Relaxed point defects in SrGeLi2S4 (I-42m)

Each is one defect in a periodic cell, named by the atoms that it adds and removes. Nearby atoms may have rearranged, and its site needn't be the most stable one. Unless it was free, the lattice is the bulk crystal's, which may come from another functional.

One S vacancy (Ge6Li12S23Sr6, charge +2), loosely relaxed in r2SCAN:
47
Lattice="-6.5622 0 7.8233 -6.5622 0 -7.8233 -3.2811 -9.8433 -3.9116" pbc="T T T"
S -11.103 -8.494 -6.562
S -8.528 -4.53 -6.565
Li -6.508 -9.766 -5.852
Li -13.189 -9.814 -5.827
Li -9.752 -6.486 -5.799
Li -6.508 -3.321 -5.84
S -7.811 -7.831 -5.205
S -7.867 -1.313 -5.223
S -11.845 -5.356 -5.146
S -5.203 -5.284 -5.143
Ge -13.156 -6.604 -3.865
Ge -6.524 -6.57 -3.907
Sr -9.893 -3.333 -3.931
Sr -9.768 -9.795 -3.804
Ge -6.965 -0.377 -3.549
S -7.83 -5.291 -2.654
S -5.239 -1.249 -2.669
S -5.233 -7.901 -2.648
S -11.927 -7.882 -2.53
S -14.44 -5.37 -2.545
Li -3.477 -6.338 -2.221
Li -6.601 -9.821 -1.958
Li -9.859 -6.554 -1.956
Li -13.15 -3.29 -2.017
Li -6.583 -3.309 -1.9
S -8.539 -8.529 -1.274
S -11.111 -4.506 -1.296
S -2.046 -2.001 -1.344
S -8.513 -1.903 -1.253
S -4.622 -4.531 -1.247
Ge -9.817 -9.841 -0.029
Sr -6.608 -6.527 -0.005
Ge -3.282 -3.279 -0.013
Ge -9.842 -3.227 -0.015
Sr -13.013 -6.436 0.062
S -11.11 -8.55 1.225
S -8.562 -4.518 1.249
S -11.154 -1.93 1.25
S -4.533 -2 1.282
Li -9.598 -0.188 1.725
Li -9.809 -6.562 1.923
Li -6.505 -3.319 1.905
S -7.766 -1.347 2.634
S -7.889 -7.866 2.691
Sr -9.788 -3.286 3.881
S -5.262 -1.287 5.157
Sr -6.631 -0.061 7.631

One S vacancy (Ge6Li12S23Sr6, charge -2), relaxed in r2SCAN:
47
Lattice="-6.5622 0 7.8233 -6.5622 0 -7.8233 -3.2811 -9.8433 -3.9116" pbc="T T T"
Ge -9.666 -9.645 -8.107
Sr -6.669 -0.103 -7.761
Sr -6.47 -6.453 -7.667
S -11.195 -8.592 -6.63
S -8.627 -4.577 -6.553
Li -9.916 -6.626 -5.985
Li -13.137 -9.797 -5.919
Li -6.585 -3.334 -5.734
S -7.938 -7.91 -5.648
S -5.264 -5.279 -5.16
S -11.883 -5.286 -5.118
S -7.844 -1.424 -5.1
Sr -9.705 -9.765 -4.173
Sr -9.808 -3.293 -3.88
Sr -3.392 -3.291 -3.887
Ge -6.656 -6.733 -3.824
Ge -13.148 -6.591 -3.848
S -5.291 -1.34 -2.701
S -11.871 -7.862 -2.551
S -14.422 -5.341 -2.525
S -7.999 -5.104 -2.499
S -4.904 -8.022 -2.374
Li -3.335 -0.036 -2.131
Li -13.154 -3.265 -2.011
Li -6.654 -3.199 -2.02
Li -9.844 -6.475 -1.902
Li -3.34 -6.432 -1.926
S -8.533 -8.562 -1.343
S -4.624 -4.519 -1.255
S -1.991 -2.01 -1.298
S -11.199 -4.476 -1.214
S -8.61 -1.854 -1.125
Sr -6.529 -6.597 -0.102
Ge -9.805 -9.833 -0.033
Ge -3.303 -3.254 0.002
Ge -9.855 -3.25 0.056
S -11.072 -8.564 1.264
S -8.554 -4.566 1.288
S -11.148 -1.965 1.347
S -4.575 -1.948 1.25
Li -9.559 -0.198 1.594
Li -6.542 -3.278 1.884
Li -9.864 -6.543 2.074
Li -3.116 -0.027 2.069
S -7.805 -1.351 2.689
S -7.898 -7.888 2.761
S -5.253 -1.275 5.166

One S vacancy (Ge6Li12S23Sr6, charge +1, atomic moments summing to 0.6 μB), loosely relaxed in r2SCAN:
47
Lattice="-6.5622 0 7.8233 -6.5622 0 -7.8233 -3.2811 -9.8433 -3.9116" pbc="T T T"
S -11.092 -8.429 -6.624
S -8.541 -4.553 -6.567
Li -6.525 -9.786 -5.874
Li -9.794 -6.514 -5.855
Li -13.15 -9.722 -5.844
Li -6.538 -3.281 -5.839
S -7.866 -1.294 -5.288
S -7.814 -7.819 -5.213
S -11.848 -5.332 -5.104
S -5.218 -5.27 -5.149
Sr -9.849 -3.292 -3.951
Sr -9.772 -9.79 -3.88
Ge -6.532 -6.564 -3.908
Ge -13.159 -6.601 -3.842
Ge -7.212 -0.62 -3.309
S -5.165 -1.208 -2.751
S -5.242 -7.893 -2.659
S -7.808 -5.267 -2.647
S -11.929 -7.898 -2.524
S -14.442 -5.37 -2.518
Li -3.456 -6.385 -2.168
Li -9.855 -6.535 -1.973
Li -13.118 -3.296 -2.02
Li -6.471 -3.26 -1.951
S -8.47 -1.885 -1.426
S -8.541 -8.529 -1.294
S -11.117 -4.524 -1.279
S -2.016 -2.015 -1.336
S -4.603 -4.563 -1.246
Ge -9.809 -9.835 -0.031
Sr -6.594 -6.541 0.007
Ge -3.275 -3.286 -0.021
Ge -9.82 -3.222 -0.013
Sr -13.011 -6.441 0.07
S -11.108 -8.555 1.23
S -4.563 -2.013 1.246
S -8.554 -4.544 1.281
S -11.151 -1.925 1.267
Li -9.642 -0.176 1.832
Li -9.82 -6.555 1.942
Li -6.516 -3.332 1.918
Li -3.306 -0.006 1.954
S -7.757 -1.341 2.623
S -7.92 -7.854 2.734
Sr -9.81 -3.262 3.888
S -5.242 -1.264 5.157
Sr -6.636 -0.085 7.688

One Li vacancy (Ge6Li11S24Sr6, charge -1), loosely relaxed in r2SCAN:
47
Lattice="-6.5622 0 7.8233 -6.5622 0 -7.8233 -3.2811 -9.8433 -3.9116" pbc="T T T"
S -8.521 -8.602 -9.101
Sr -6.659 -6.553 -7.872
Ge -9.813 -9.836 -7.829
S -11.123 -8.577 -6.548
S -8.567 -4.534 -6.543
Li -9.843 -6.558 -5.952
Li -13.12 -9.832 -5.865
Li -6.572 -9.84 -5.888
Li -6.566 -3.273 -5.884
S -7.88 -7.84 -5.216
S -11.799 -5.286 -5.211
S -5.302 -5.29 -5.21
S -7.842 -1.288 -5.162
Sr -9.847 -9.828 -3.912
Sr -3.284 -9.747 -3.858
Ge -6.572 -6.593 -3.926
Ge -13.119 -6.524 -3.921
Sr -3.292 -3.376 -3.852
Sr -9.847 -3.286 -3.917
S -11.844 -7.837 -2.655
S -7.852 -5.285 -2.659
S -5.327 -7.862 -2.638
S -14.345 -5.237 -2.639
S -5.285 -1.307 -2.63
Li -6.56 -9.837 -1.961
Li -9.847 -6.562 -1.952
Li -13.119 -3.256 -1.948
Li -6.57 -3.283 -1.946
S -8.556 -8.558 -1.26
S -11.132 -4.562 -1.27
S -4.598 -4.526 -1.272
S -8.566 -2.004 -1.253
S -1.989 -1.966 -1.231
Ge -9.854 -9.83 0.01
Sr -6.482 -6.563 -0.046
Ge -9.844 -3.301 0.017
Ge -3.31 -3.277 -0.012
S -11.144 -8.534 1.261
S -8.536 -4.584 1.264
S -11.117 -2.004 1.278
S -4.56 -1.973 1.288
Li -9.845 -6.557 1.97
Li -6.549 -3.288 1.957
Li -9.835 -0.016 1.981
S -7.821 -7.827 2.62
S -7.853 -1.303 2.676
S -5.275 -1.263 5.193

One Sr vacancy (Ge6Li12S24Sr5, charge -2), relaxed in r2SCAN:
47
Lattice="-6.5622 0 7.8233 -6.5622 0 -7.8233 -3.2811 -9.8433 -3.9116" pbc="T T T"
S -8.539 -8.509 -8.939
Sr -6.566 -6.544 -7.822
S -8.55 -4.54 -6.597
S -11.147 -8.591 -6.477
Li -9.818 -6.574 -5.936
Li -6.578 -3.192 -5.947
Li -6.464 -9.8 -5.821
S -11.79 -5.266 -5.209
S -7.843 -7.83 -5.149
S -5.3 -5.263 -5.145
S -7.863 -1.328 -5.04
Ge -13.124 -6.564 -3.983
Sr -9.844 -9.838 -3.912
Ge -6.561 -6.564 -3.856
Sr -9.845 -3.273 -3.916
Sr -3.283 -3.257 -3.909
Ge -6.563 -0.005 -3.86
S -11.846 -7.823 -2.677
S -14.369 -5.261 -2.685
S -5.292 -7.833 -2.598
S -7.882 -5.262 -2.627
S -5.256 -1.266 -2.57
Li -3.24 -6.655 -2.087
Li -13.221 -9.798 -2.029
Li -6.564 -3.281 -1.967
Li -9.859 -6.57 -1.911
Li -13.098 -3.194 -1.889
Li -9.94 -0.045 -1.891
S -8.524 -8.592 -1.356
S -2.002 -2.018 -1.355
S -4.571 -4.632 -1.29
S -11.139 -4.549 -1.231
S -8.563 -2.012 -1.211
Ge -9.841 -9.84 -0.064
Ge -3.271 -3.287 -0.098
Sr -6.565 -6.625 -0.003
Ge -9.851 -3.285 0.074
S -11.14 -8.507 1.112
S -4.542 -2.016 1.204
S -8.557 -4.625 1.286
S -11.11 -2.017 1.342
Li -6.556 -3.278 1.947
Li -3.175 -0.047 1.854
Li -9.875 -6.653 2.056
S -7.836 -7.839 2.596
S -7.866 -1.264 2.564
S -5.263 -1.327 5.032

One Ge vacancy (Ge5Li12S24Sr6, charge -4), loosely relaxed in r2SCAN:
47
Lattice="-6.5622 0 7.8233 -6.5622 0 -7.8233 -3.2811 -9.8433 -3.9116" pbc="T T T"
S -8.397 -8.453 -9.169
Sr -6.651 -6.658 -7.931
Sr -6.566 -0.002 -7.343
S -8.601 -4.682 -6.589
S -11.274 -8.465 -6.491
Li -9.964 -6.638 -5.963
Li -13.11 -9.741 -5.921
Li -6.671 -3.246 -5.828
S -7.99 -1.422 -5.259
S -7.789 -7.813 -5.235
S -5.261 -5.253 -5.156
S -11.883 -5.186 -5.167
Sr -9.788 -3.209 -4.026
Ge -13.125 -6.561 -3.926
Ge -6.561 -6.547 -3.91
Sr -3.348 -3.201 -3.783
S -11.722 -7.808 -2.737
S -7.852 -5.245 -2.665
S -5.331 -7.813 -2.585
S -5.139 -1.397 -2.569
Li -9.804 -6.546 -1.992
Li -13.066 -3.263 -1.972
Li -6.45 -3.234 -2.01
Li -3.295 -0.107 -2.005
Li -13.133 -9.744 -1.927
Li -3.155 -6.628 -1.89
S -8.545 -8.555 -1.272
S -8.61 -2.042 -1.324
S -4.525 -4.672 -1.241
S -11.151 -4.603 -1.247
S -1.873 -2.029 -1.176
Sr -6.561 -0.001 -0.478
Ge -9.84 -9.829 -0.005
Ge -9.846 -3.31 -0.01
Ge -3.28 -3.294 -0.004
Sr -6.483 -6.648 0.101
S -8.546 -4.587 1.249
S -4.673 -2.028 1.181
S -11.132 -8.553 1.265
S -11.066 -2.045 1.319
Li -9.877 -6.544 1.971
Li -6.615 -3.26 1.954
Li -3.255 -0.108 2.01
S -7.964 -7.811 2.716
S -7.863 -1.266 2.652
S -7.792 -5.184 5.147
S -5.26 -1.265 5.169

One Ge vacancy (Ge5Li12S24Sr6, charge -3, atomic moments summing to 0.6 μB), relaxed in r2SCAN:
47
Lattice="-6.5622 0 7.8233 -6.5622 0 -7.8233 -3.2811 -9.8433 -3.9116" pbc="T T T"
Sr -9.841 -9.84 -11.315
S -8.408 -8.483 -9.088
Sr -6.611 -6.626 -7.88
S -11.272 -8.497 -6.582
S -8.602 -4.638 -6.564
Li -9.94 -6.649 -6.001
Li -13.116 -9.777 -5.943
Li -6.651 -3.229 -5.779
S -7.805 -7.816 -5.227
S -5.262 -5.255 -5.163
S -11.883 -5.222 -5.192
S -7.982 -1.381 -5.166
Sr -9.823 -3.241 -3.981
Ge -13.126 -6.564 -3.921
Ge -6.559 -6.551 -3.916
Sr -3.315 -3.23 -3.836
S -11.742 -7.835 -2.744
S -7.846 -5.252 -2.662
S -14.361 -5.217 -2.654
S -5.316 -7.812 -2.594
S -5.142 -1.373 -2.646
Li -6.473 -3.225 -2.058
Li -9.812 -6.559 -2.002
Li -13.081 -3.264 -1.951
Li -3.291 -0.075 -2.028
Li -13.129 -9.769 -1.911
Li -3.179 -6.636 -1.845
S -8.549 -8.556 -1.272
S -11.139 -4.598 -1.259
S -4.525 -4.629 -1.258
S -8.597 -2.041 -1.319
S -1.891 -2.001 -1.171
Sr -6.564 -0.002 -0.416
Ge -9.842 -9.834 -0.006
Ge -9.848 -3.302 -0.007
Ge -3.277 -3.283 -0.003
Sr -6.521 -6.617 0.052
S -4.644 -2.001 1.184
S -11.127 -8.555 1.266
S -8.555 -4.587 1.256
S -11.084 -2.04 1.314
Li -6.603 -3.259 1.931
Li -9.867 -6.56 1.981
Li -3.259 -0.07 2.03
S -7.858 -1.273 2.648
S -7.938 -7.84 2.724
S -5.269 -1.275 5.168

One interstitial S atom (Ge6Li12S25Sr6, charge -2), relaxed in r2SCAN:
49
Lattice="-6.5622 0 7.8233 -6.5622 0 -7.8233 -3.2811 -9.8433 -3.9116" pbc="T T T"
S -8.477 -8.581 -9.067
Sr -6.57 -6.584 -7.82
Sr -6.571 -0.059 -7.801
S -8.525 -4.544 -6.56
S -10.782 -8.482 -6.377
Li -6.39 -3.388 -5.993
Li -13.047 -9.814 -5.68
Li -9.723 -6.449 -5.706
S -7.462 -1.443 -5.303
S -5.207 -5.302 -5.201
S -7.799 -7.836 -5.147
S -11.827 -5.274 -5.128
S -9.808 -0.009 -3.953
Ge -13.17 -6.551 -3.926
Ge -6.516 -6.547 -3.909
Sr -3.283 -3.319 -3.909
Sr -9.833 -2.808 -3.938
Ge -6.503 -0.038 -3.889
S -5.23 -7.878 -2.702
S -11.895 -7.835 -2.672
S -7.829 -5.273 -2.677
S -14.451 -5.297 -2.616
S -5.21 -1.333 -2.601
Li -6.796 -9.736 -2.204
Li -9.96 -6.433 -2.159
Li -3.263 -6.638 -1.927
Li -13.235 -3.363 -1.893
Li -6.519 -3.355 -1.929
Li -3.285 -0.023 -1.949
S -8.908 -8.471 -1.442
S -4.584 -4.692 -1.256
S -11.159 -4.551 -1.256
S -2.045 -2.055 -1.257
S -8.465 -2.053 -1.216
Sr -6.567 -7.035 -0.009
Ge -9.773 -3.354 -0.001
Ge -3.33 -3.353 -0.022
Sr -6.578 -0.017 0.002
S -11.031 -2.044 1.244
S -4.645 -2.049 1.186
S -11.204 -8.574 1.252
S -8.526 -4.686 1.25
Li -9.859 -6.629 1.888
Li -6.58 -3.367 1.901
Li -9.819 -0.026 1.966
S -7.894 -1.355 2.639
S -7.924 -7.867 2.706
Ge -6.62 -0.024 3.898
S -5.598 -1.365 5.34

One interstitial S atom (Ge6Li12S25Sr6, charge -1, atomic moments summing to 0.6 μB), loosely relaxed in r2SCAN:
49
Lattice="-6.5622 0 7.8233 -6.5622 0 -7.8233 -3.2811 -9.8433 -3.9116" pbc="T T T"
S -8.443 -8.556 -9.07
Ge -9.709 -9.835 -7.78
Sr -6.563 -6.548 -7.823
Sr -6.559 -0.031 -7.813
S -8.529 -4.534 -6.531
S -10.822 -8.483 -6.415
Li -6.47 -3.342 -5.902
Li -9.733 -6.468 -5.72
S -11.827 -5.282 -5.166
S -5.234 -5.302 -5.199
S -7.559 -1.308 -5.248
S -7.8 -7.849 -5.135
S -9.802 -0.159 -4.007
Ge -13.144 -6.556 -3.933
Ge -6.527 -6.547 -3.899
Sr -3.284 -3.335 -3.904
Sr -9.863 -3.028 -3.914
S -5.234 -7.872 -2.681
S -11.872 -7.842 -2.675
S -7.835 -5.277 -2.658
S -14.435 -5.298 -2.645
S -5.211 -1.34 -2.597
Li -6.754 -9.777 -2.291
Li -9.932 -6.463 -2.101
Li -3.283 -0.026 -1.952
Li -3.25 -6.622 -1.93
Li -6.531 -3.354 -1.896
Li -13.211 -3.34 -1.918
Li -9.755 -0.002 -1.772
S -8.852 -8.495 -1.39
S -4.568 -4.682 -1.266
S -11.161 -4.544 -1.285
S -8.497 -2.046 -1.208
S -2.03 -2.039 -1.244
Sr -6.55 -6.961 -0.015
Ge -3.315 -3.356 -0.022
Ge -9.811 -3.348 0.004
Sr -6.585 -0.016 0.004
S -4.64 -2.059 1.179
S -11.212 -8.559 1.263
S -8.55 -4.671 1.251
S -11.078 -2.042 1.257
Li -9.85 -6.619 1.91
Li -6.589 -3.365 1.887
Li -9.822 -0.028 1.941
S -7.905 -1.352 2.632
S -7.872 -7.877 2.663
Ge -6.67 -0.013 3.896
S -5.543 -1.311 5.299

One interstitial Li atom (Ge6Li13S24Sr6, charge +1), loosely relaxed in r2SCAN:
49
Lattice="-6.5622 0 7.8233 -6.5622 0 -7.8233 -3.2811 -9.8433 -3.9116" pbc="T T T"
S -8.593 -8.571 -9.072
Sr -6.569 -6.572 -7.827
S -8.565 -4.605 -6.569
S -11.254 -8.648 -6.544
Li -9.854 -6.644 -5.894
Li -6.603 -3.253 -5.906
S -7.835 -7.931 -5.17
S -11.823 -5.326 -5.195
S -5.305 -5.272 -5.221
S -7.993 -1.238 -5.174
Sr -3.299 -9.804 -3.92
Ge -13.123 -6.58 -3.913
Ge -6.565 -6.572 -3.947
Sr -9.844 -3.428 -3.911
Ge -6.61 -0.014 -3.917
Li -9.833 -0.053 -3.835
S -11.853 -7.945 -2.689
S -5.252 -7.818 -2.673
S -5.308 -1.319 -2.695
Li -6.586 -9.834 -2.586
S -14.363 -5.284 -2.622
S -7.849 -5.328 -2.643
S -11.712 -1.256 -2.635
Li -3.27 -0.032 -2.091
Li -9.819 -6.654 -1.954
Li -3.249 -6.559 -1.988
Li -13.077 -3.267 -1.95
Li -6.554 -3.327 -2.003
S -8.393 -8.663 -1.258
S -11.127 -4.625 -1.267
S -4.555 -4.59 -1.317
S -8.537 -2.065 -1.278
S -1.984 -1.979 -1.25
Li -9.829 -0.01 -1.168
Sr -6.561 -6.48 -0.003
Ge -9.848 -3.329 -0.012
Ge -3.273 -3.326 -0.033
Sr -6.55 -0.094 -0.015
S -11.091 -8.568 1.226
S -11.11 -1.959 1.214
S -8.575 -4.572 1.302
S -4.562 -2.062 1.25
Li -9.87 -6.557 1.95
Li -6.555 -3.322 1.964
Li -9.841 -0.031 2.107
S -7.875 -7.831 2.645
S -7.797 -1.319 2.668
Sr -9.84 -3.329 3.908
Ge -6.508 -0.026 3.914

One interstitial Sr atom (Ge6Li12S24Sr7, charge +2), loosely relaxed in r2SCAN:
49
Lattice="-6.5622 0 7.8233 -6.5622 0 -7.8233 -3.2811 -9.8433 -3.9116" pbc="T T T"
S -8.496 -8.543 -9.094
S -10.941 -8.552 -6.509
S -8.512 -4.599 -6.543
Li -6.461 -3.326 -5.948
Li -9.723 -6.617 -5.814
S -11.824 -5.344 -5.231
S -7.678 -1.367 -5.186
S -5.236 -5.345 -5.138
S -7.747 -8.015 -5.039
Li -13.057 -9.785 -4.485
Ge -13.153 -6.619 -4.007
Sr -3.289 -9.792 -3.918
Sr -9.854 -3.555 -3.914
Sr -9.835 -0.028 -3.871
Ge -6.425 -0.029 -3.915
Ge -6.522 -6.598 -3.847
Li -6.653 -9.752 -3.258
S -11.922 -8.023 -2.804
S -7.849 -5.331 -2.611
S -5.191 -1.33 -2.64
S -5.297 -7.882 -2.489
Li -3.237 -0.043 -2.195
Li -6.569 -3.27 -2.093
Li -9.94 -6.633 -2.02
Li -3.285 -6.561 -1.873
Li -13.224 -3.346 -1.902
S -8.622 -1.965 -1.433
S -8.692 -8.573 -1.326
S -11.173 -4.612 -1.289
S -4.552 -4.507 -1.244
S -2.021 -1.921 -1.142
Ge -9.855 -3.278 -0.102
Sr -13.125 -6.569 -0.006
Sr -6.566 -6.315 -0.01
Sr -6.559 -0.136 -0.012
Ge -3.271 -3.28 0.073
S -11.081 -1.907 1.129
S -11.17 -8.547 1.243
S -8.577 -4.497 1.231
S -4.49 -1.978 1.419
Li -9.83 -6.567 1.841
Li -6.548 -3.277 2.064
Li -9.868 -0.038 2.21
S -7.816 -7.908 2.463
S -7.928 -1.34 2.609
Sr -9.838 -3.355 3.913
Ge -6.695 -0.037 3.876
S -7.863 -5.356 5.11
S -5.47 -1.384 5.166

One interstitial Ge atom (Ge7Li12S24Sr6, charge +4), loosely relaxed in r2SCAN:
49
Lattice="-6.5622 0 7.8233 -6.5622 0 -7.8233 -3.2811 -9.8433 -3.9116" pbc="T T T"
S -8.667 -8.546 -9.044
S -11.529 -8.722 -6.643
S -8.477 -4.555 -6.593
Li -6.392 -3.435 -6.11
Li -9.692 -6.522 -5.809
S -11.769 -5.394 -5.189
S -5.289 -5.363 -5.195
S -7.831 -8.057 -5.111
S -8.267 -1.156 -5.087
Sr -3.3 -9.644 -3.908
Ge -13.097 -6.628 -3.919
Ge -6.588 -6.613 -3.918
Sr -9.843 -3.562 -3.918
Sr -3.284 -3.374 -3.906
Ge -9.832 -0.006 -3.902
Ge -6.62 -0.018 -3.922
Li -6.612 -9.809 -3.172
S -11.847 -8.063 -2.718
S -5.379 -1.334 -2.716
S -11.415 -1.153 -2.744
S -5.301 -7.827 -2.589
S -14.378 -5.363 -2.643
S -7.908 -5.382 -2.639
Li -3.257 -0.04 -2.238
Li -6.604 -3.362 -2.064
Li -10.001 -6.511 -2.045
Li -3.306 -6.509 -1.965
Li -13.26 -3.414 -1.8
S -4.526 -4.502 -1.316
S -8.59 -2.062 -1.332
S -8.124 -8.721 -1.175
S -11.216 -4.559 -1.233
S -1.97 -1.856 -1.199
Li -9.857 -0.021 -0.663
Sr -13.123 -6.597 -0.006
Sr -6.561 -6.264 -0.002
Ge -9.88 -3.285 -0.009
Ge -3.237 -3.277 -0.012
Sr -6.568 -0.267 -0.011
S -11.007 -8.547 1.205
S -11.12 -1.834 1.177
S -8.597 -4.489 1.326
S -4.516 -2.053 1.316
Li -9.803 -6.517 1.945
Li -6.499 -3.362 2.043
Li -9.845 -0.039 2.261
S -7.825 -7.85 2.589
S -7.731 -1.348 2.703
Ge -6.496 -0.021 3.902

One interstitial Ge atom (Ge7Li12S24Sr6, charge +2), relaxed in r2SCAN:
49
Lattice="-6.5622 0 7.8233 -6.5622 0 -7.8233 -3.2811 -9.8433 -3.9116" pbc="T T T"
S -8.561 -8.578 -9.199
Sr -6.604 -6.557 -7.861
S -8.531 -4.559 -6.612
S -10.952 -8.517 -6.54
Li -9.739 -6.515 -5.888
Li -6.549 -3.289 -5.89
S -11.831 -5.378 -5.284
S -5.241 -5.305 -5.25
S -7.822 -7.847 -5.219
S -7.871 -1.303 -5.16
Ge -13.04 -6.69 -4.001
Ge -6.548 -6.552 -3.963
Sr -9.889 -3.391 -4.014
Ge -6.509 -0.01 -3.98
Ge -9.861 -0.02 -2.884
S -5.178 -1.286 -2.759
S -11.842 -8.014 -2.694
S -5.305 -7.866 -2.676
S -7.848 -5.263 -2.703
Li -6.515 -3.265 -2.106
Li -9.826 -6.613 -1.997
Li -3.314 -6.612 -2.012
Li -13.235 -3.45 -2.005
Li -3.275 -0.025 -1.883
S -11.166 -4.592 -1.352
S -4.554 -4.591 -1.352
S -8.706 -1.805 -1.354
S -2.006 -2.061 -1.345
S -8.525 -8.622 -1.235
Sr -6.516 -6.505 -0.14
Ge -9.92 -3.283 -0.092
Ge -3.287 -3.32 -0.064
Sr -0.146 -0.063 -0.025
Sr -6.421 -0.022 -0.038
Li -9.828 -0.077 0.127
S -8.542 -4.547 1.101
S -11.2 -8.612 1.177
S -4.549 -2.046 1.24
S -11.102 -1.935 1.215
Li -9.861 -6.617 1.785
Li -6.548 -3.332 1.895
Li -3.282 -0.036 1.883
S -7.708 -8.148 2.549
S -7.848 -1.354 2.546
Li -9.884 -0.095 2.771
Ge -6.63 -0.064 3.849
Sr -9.81 -3.399 3.856
S -7.865 -5.454 5.01
S -5.456 -1.407 5.193

One interstitial Ge atom (Ge7Li12S24Sr6, charge +3, atomic moments summing to 0.7 μB), relaxed in r2SCAN:
49
Lattice="-6.5622 0 7.8233 -6.5622 0 -7.8233 -3.2811 -9.8433 -3.9116" pbc="T T T"
S -8.6 -8.553 -9.076
Sr -6.569 -6.576 -7.825
S -11.29 -8.658 -6.584
S -8.517 -4.591 -6.572
Li -6.494 -3.354 -6.002
Li -9.772 -6.588 -5.846
S -11.797 -5.354 -5.201
S -5.285 -5.326 -5.196
S -7.824 -8.018 -5.099
S -8.066 -1.201 -5.131
Sr -3.31 -9.696 -3.915
Ge -13.108 -6.609 -3.937
Ge -6.569 -6.591 -3.915
Sr -9.842 -3.519 -3.92
Ge -9.83 -0.022 -3.851
Ge -6.549 -0.017 -3.923
Li -6.616 -9.806 -3.028
S -11.854 -8.018 -2.724
S -5.309 -1.335 -2.701
S -11.657 -1.234 -2.676
S -5.294 -7.824 -2.583
S -7.877 -5.35 -2.636
S -14.377 -5.34 -2.649
Li -3.257 -0.038 -2.18
Li -6.583 -3.336 -2.053
Li -9.906 -6.589 -1.991
Li -3.285 -6.524 -1.948
Li -13.17 -3.356 -1.891
S -8.594 -2.045 -1.351
S -11.173 -4.599 -1.258
S -4.538 -4.522 -1.303
S -8.326 -8.685 -1.217
S -1.971 -1.905 -1.202
Li -9.882 -0.051 -0.779
Sr -6.559 -6.336 -0.004
Ge -9.871 -3.297 -0.03
Ge -3.246 -3.296 -0.002
Sr -6.57 -0.203 -0.019
S -11.074 -8.545 1.222
S -11.122 -1.877 1.169
S -8.586 -4.509 1.296
S -4.516 -2.043 1.317
Li -9.82 -6.533 1.932
Li -6.523 -3.334 2.017
Li -9.843 -0.036 2.202
S -7.821 -7.862 2.573
S -7.795 -1.34 2.676
Sr -9.839 -3.366 3.913
Ge -6.563 -0.025 3.908

One interstitial Ge atom (Ge7Li12S24Sr6, charge +1, atomic moments summing to 0.6 μB), loosely relaxed in r2SCAN:
49
Lattice="-6.5622 0 7.8233 -6.5622 0 -7.8233 -3.2811 -9.8433 -3.9116" pbc="T T T"
S -8.541 -8.567 -9.239
Ge -9.762 -9.827 -7.919
Sr -6.6 -6.56 -7.863
Ge -12.989 -9.808 -6.862
S -10.892 -8.407 -6.619
S -8.529 -4.537 -6.596
Li -6.518 -3.27 -5.913
Li -9.713 -6.471 -5.841
S -7.824 -7.846 -5.205
S -11.796 -5.39 -5.21
S -5.269 -5.313 -5.23
S -7.86 -1.277 -5.176
Ge -13.077 -6.7 -3.98
Ge -6.559 -6.556 -3.934
Sr -9.902 -3.358 -3.943
S -14.431 -5.445 -2.766
S -5.165 -1.268 -2.776
S -11.882 -8.06 -2.705
S -5.301 -7.872 -2.664
S -7.862 -5.259 -2.676
Li -6.551 -3.215 -2.117
Li -9.904 -6.603 -2.022
Li -3.33 -6.598 -1.97
Li -13.19 -3.436 -2.001
Li -3.269 -0.023 -1.891
S -8.713 -1.618 -1.53
S -8.612 -8.59 -1.337
S -11.203 -4.651 -1.308
S -4.595 -4.574 -1.328
S -2.007 -2.063 -1.346
Sr -6.568 -6.549 -0.101
Ge -3.295 -3.312 -0.057
Sr -6.462 -0.019 -0.083
Ge -9.801 -3.371 -0.047
Sr -0.115 -0.083 -0.038
Li -9.868 -0.11 0.055
S -11.208 -8.634 1.159
S -11.101 -1.957 1.228
S -4.56 -2.042 1.246
S -8.517 -4.74 1.328
Li -9.879 -6.673 1.84
Li -6.553 -3.398 1.922
Li -3.319 -0.012 1.921
S -7.842 -1.38 2.53
S -7.708 -8.146 2.55
Li -9.896 -0.136 2.688
Sr -9.803 -3.417 3.837
Ge -6.617 -0.065 3.812
S -5.416 -1.377 5.154

S in place of one Li atom (Ge6Li11S25Sr6, charge +1), loosely relaxed in r2SCAN:
48
Lattice="-6.5622 0 7.8233 -6.5622 0 -7.8233 -3.2811 -9.8433 -3.9116" pbc="T T T"
S -8.695 -8.612 -9.373
Ge -9.97 -9.827 -7.831
Sr -6.513 -6.54 -7.764
S -11.125 -8.48 -6.567
S -8.579 -4.565 -6.583
Li -13.111 -9.823 -5.901
Li -6.523 -9.813 -5.868
Li -6.586 -3.294 -5.85
Li -9.83 -6.517 -5.838
S -7.906 -1.309 -5.171
S -7.809 -7.837 -5.13
S -11.861 -5.264 -5.103
S -5.244 -5.286 -5.143
Sr -9.799 -9.835 -3.891
Ge -13.099 -6.615 -3.868
Ge -6.561 -6.507 -3.88
Sr -9.877 -3.293 -3.892
Sr -3.281 -3.275 -3.885
S -5.246 -1.145 -2.751
S -11.815 -7.881 -2.586
S -7.844 -5.236 -2.623
S -5.369 -7.909 -2.516
S -14.363 -5.378 -2.485
S -3.231 -6.928 -2.16
Li -6.602 -3.141 -2.025
Li -9.831 -6.549 -1.936
Li -13.085 -3.238 -1.896
S -8.547 -8.542 -1.258
S -4.695 -4.409 -1.33
S -2.011 -2.008 -1.307
S -11.121 -4.553 -1.242
S -8.564 -1.942 -1.214
Ge -9.833 -9.836 -0.001
Sr -6.569 -6.479 0.032
Ge -9.839 -3.27 0.031
Ge -3.316 -3.285 -0.036
S -11.105 -8.541 1.277
S -8.571 -4.55 1.323
S -11.162 -1.997 1.28
S -4.579 -2.014 1.27
Li -9.692 -0.12 1.715
Li -6.564 -3.273 1.94
Li -9.802 -6.573 2.044
Li -3.372 -0.109 2.078
S -7.81 -7.859 2.656
S -7.821 -1.298 2.657
S -5.252 -1.272 5.173
Sr -6.596 -0.056 7.698
